Relaxed point defects in Cd5Se4S (P3m1)

Each is one defect in a periodic cell, named by the atoms that it adds and removes. Nearby atoms may have rearranged, and its site needn't be the most stable one. Unless it was free, the lattice is the bulk crystal's, which may come from another functional.

Cd in place of one Se atom (Cd41S8Se31, charge -2), relaxed in r2SCAN+rVV10:
80
Lattice="8.5622 0 0 4.2811 7.4151 0 0 0 34.9162" pbc="T T T"
S 4.318 2.481 0.72
S 8.611 2.48 0.715
S 6.462 6.192 0.723
S 10.745 6.186 0.721
Cd 4.2 2.459 3.261
Cd 8.506 2.466 3.252
Cd 6.35 6.184 3.264
Cd 10.631 6.17 3.261
Se 6.37 3.715 4.148
Se 4.23 0.007 4.192
Se 8.504 0.014 4.188
Se 10.65 3.719 4.202
Cd 6.41 3.848 6.805
Cd 4.277 0.133 6.863
Cd 8.525 0.149 6.856
Cd 10.687 3.842 6.875
S 4.265 2.596 7.547
S 6.379 6.301 7.518
S 8.511 2.603 7.575
S 10.667 6.295 7.589
Cd 4.207 2.593 10.101
Cd 8.371 2.606 10.139
Cd 6.281 6.289 10.064
Cd 10.554 6.266 10.166
Se 4.137 0.13 10.981
Se 8.445 0.127 10.977
Se 10.597 3.779 10.95
Se 6.293 3.89 11.097
Cd 8.495 0.162 13.645
Cd 10.68 3.787 13.628
Cd 4.039 0.18 13.669
Cd 6.341 4.131 13.814
Se 10.536 6.307 14.285
Se 8.447 2.674 14.44
Se 4.262 2.631 14.56
Se 6.242 6.516 14.879
Cd 10.784 5.94 16.884
Cd 8.278 2.675 17.09
Cd 4.413 2.42 17.266
Cd 4.945 6.511 17.586
Se 2.104 3.534 18.001
Se 6.199 4.247 17.96
Se 8.744 7.296 18.042
Cd 7.154 0.78 18.625
Cd 6.847 3.292 20.356
Cd 4.839 7.113 20.422
Cd 2.366 3.64 20.64
Cd 8.848 7.242 20.701
Se 4.542 2.352 21.496
Se 8.945 2.167 21.606
Se 6.828 5.769 21.561
Se 11.059 6.088 21.585
Cd 4.369 2.278 24.092
Cd 6.523 5.94 24.128
Cd 8.675 2.238 24.179
Cd 10.746 5.923 24.158
Se 6.541 3.481 25.115
Se 4.395 7.172 25.103
Se 8.658 7.245 25.103
Se 2.269 3.491 25.16
Cd 6.625 3.634 27.713
Cd 4.489 7.33 27.701
Cd 8.731 7.372 27.71
Cd 2.35 3.664 27.766
Se 4.463 2.396 28.703
Se 8.744 2.374 28.672
Se 6.599 6.084 28.688
Se 10.858 6.13 28.682
Cd 8.564 2.348 31.288
Cd 4.285 2.351 31.319
Cd 6.421 6.046 31.309
Cd 10.707 6.073 31.299
Se 2.158 3.614 32.236
Se 4.308 7.313 32.25
Se 6.45 3.595 32.26
Se 8.578 7.308 32.252
Cd 0.061 0.025 34.894
Cd 4.344 0.025 34.895
Cd 2.204 3.735 34.879
Cd 6.486 3.734 34.906

Cd in place of one Se atom (Cd41S8Se31, charge +1, atomic moments summing to 0.4 μB), relaxed in r2SCAN+rVV10:
80
Lattice="8.5622 0 0 4.2811 7.4151 0 0 0 34.9162" pbc="T T T"
Cd 2.157 3.721 0.018
Cd 4.316 0.029 0.089
Cd 6.392 3.754 0.102
Cd 4.302 7.359 0.119
S 8.541 2.452 0.655
S 4.256 2.482 0.753
S 6.452 6.19 0.781
S 10.69 6.151 0.756
Cd 8.489 2.415 3.241
Cd 4.196 2.421 3.318
Cd 6.358 6.124 3.343
Cd 10.626 6.11 3.321
Se 6.374 3.651 4.16
Se 10.626 3.653 4.177
Se 8.515 7.38 4.189
Se 12.782 7.385 4.156
Cd 0.035 0.037 6.825
Cd 2.166 3.736 6.845
Cd 6.461 3.737 6.83
Cd 4.318 0.035 6.852
S 4.297 2.495 7.526
S 8.575 2.485 7.537
S 6.435 6.194 7.521
S 10.724 6.195 7.526
Cd 4.233 2.435 10.07
Cd 8.51 2.428 10.081
Cd 6.371 6.139 10.065
Cd 10.658 6.139 10.07
Se 6.389 3.685 10.973
Se 10.67 3.682 10.969
Se 8.53 7.39 10.962
Se 12.813 7.386 10.975
Cd 0.063 0.06 13.61
Cd 4.345 0.062 13.597
Cd 2.207 3.77 13.602
Cd 6.482 3.769 13.608
Se 4.326 2.515 14.513
Se 8.609 2.519 14.505
Se 6.47 6.225 14.508
Se 10.746 6.225 14.511
Cd 4.239 2.433 17.136
Cd 8.521 2.434 17.125
Cd 6.386 6.141 17.13
Cd 10.662 6.141 17.134
Se 6.401 3.685 18.048
Se 12.824 7.394 18.043
Se 10.677 3.685 18.052
Se 8.54 7.392 18.056
Cd 0.086 0.067 20.649
Cd 4.353 0.06 20.666
Cd 2.218 3.772 20.66
Cd 6.512 3.772 20.655
Se 4.346 2.523 21.579
Se 8.624 2.515 21.608
Se 6.475 6.223 21.6
Se 10.768 6.23 21.582
Cd 4.231 2.437 24.175
Cd 8.459 2.39 24.201
Cd 6.35 6.133 24.203
Cd 10.662 6.147 24.181
Se 10.648 3.675 25.114
Se 8.529 7.393 25.093
Se 6.379 3.682 25.179
Se 12.806 7.381 25.214
Cd 2.482 3.939 27.635
Cd 4.336 0.061 27.679
Cd 0.12 0.08 27.83
Cd 6.536 3.826 27.779
Se 4.371 2.508 28.71
Se 6.518 6.254 28.711
Se 10.74 6.273 28.723
Cd 8.723 2.607 29.063
Cd 6.486 6.175 31.309
Cd 4.173 2.407 31.352
Cd 10.592 6.094 31.355
Cd 8.328 2.265 32.052
Se 10.57 3.617 32.221
Se 6.256 3.753 32.32
Se 4.26 7.151 32.343
Se 8.561 7.412 32.33

Cd in place of one Se atom (Cd41S8Se31, charge -1, atomic moments summing to 0.5 μB), relaxed in r2SCAN+rVV10:
80
Lattice="8.5622 0 0 4.2811 7.4151 0 0 0 34.9162" pbc="T T T"
S 4.309 2.486 0.712
S 8.591 2.481 0.713
S 6.449 6.19 0.716
S 10.732 6.192 0.713
Cd 4.187 2.474 3.249
Cd 8.473 2.467 3.249
Cd 10.613 6.171 3.249
Cd 6.322 6.177 3.253
Se 4.206 0.014 4.153
Se 8.483 0.015 4.177
Se 6.349 3.719 4.165
Se 10.626 3.72 4.183
Cd 4.251 0.134 6.804
Cd 8.514 0.144 6.835
Cd 6.388 3.832 6.82
Cd 10.662 3.838 6.845
S 4.231 2.581 7.541
S 6.365 6.299 7.508
S 8.499 2.592 7.579
S 10.641 6.299 7.556
Cd 6.275 6.28 10.043
Cd 4.16 2.54 10.089
Cd 8.384 2.573 10.141
Cd 10.534 6.278 10.109
Se 10.592 3.803 10.948
Se 4.124 0.096 11.036
Se 8.434 0.096 10.992
Se 6.266 3.857 11.029
Cd 8.572 0.184 13.648
Cd 10.736 3.922 13.6
Cd 4.06 0.152 13.715
Cd 6.285 4.12 13.698
Se 8.471 2.743 14.269
Se 10.602 6.396 14.436
Se 4.244 2.635 14.552
Se 6.248 6.441 14.916
Cd 8.409 2.766 16.857
Cd 10.491 6.2 17.047
Cd 4.33 2.495 17.228
Cd 5.481 6.446 17.751
Se 4.09 0.001 18.027
Se 10.663 3.759 17.984
Se 6.344 3.992 18.027
Cd 7.701 0.827 18.553
Cd 4.828 6.788 20.506
Cd 6.786 3.386 20.564
Cd 2.248 3.599 20.649
Cd 8.838 7.348 20.635
Se 8.868 1.999 21.485
Se 4.468 2.413 21.537
Se 10.969 6.065 21.552
Se 6.933 5.792 21.707
Cd 8.697 2.196 24.097
Cd 4.365 2.271 24.155
Cd 10.782 5.969 24.166
Cd 6.555 5.885 24.285
Se 6.578 3.401 25.135
Se 2.238 3.511 25.103
Se 4.415 7.17 25.117
Se 8.686 7.243 25.139
Cd 2.308 3.635 27.721
Cd 6.612 3.595 27.749
Cd 4.469 7.319 27.734
Cd 8.754 7.358 27.754
Se 4.426 2.397 28.688
Se 8.736 2.355 28.685
Se 6.596 6.065 28.663
Se 10.864 6.084 28.682
Cd 8.578 2.349 31.311
Cd 4.292 2.359 31.314
Cd 6.44 6.059 31.29
Cd 10.714 6.064 31.309
Se 2.167 3.611 32.245
Se 6.456 3.607 32.24
Se 4.318 7.307 32.238
Se 8.59 7.317 32.241
Cd 0.051 0.027 34.882
Cd 4.328 0.029 34.887
Cd 2.188 3.737 34.888
Cd 6.472 3.737 34.884
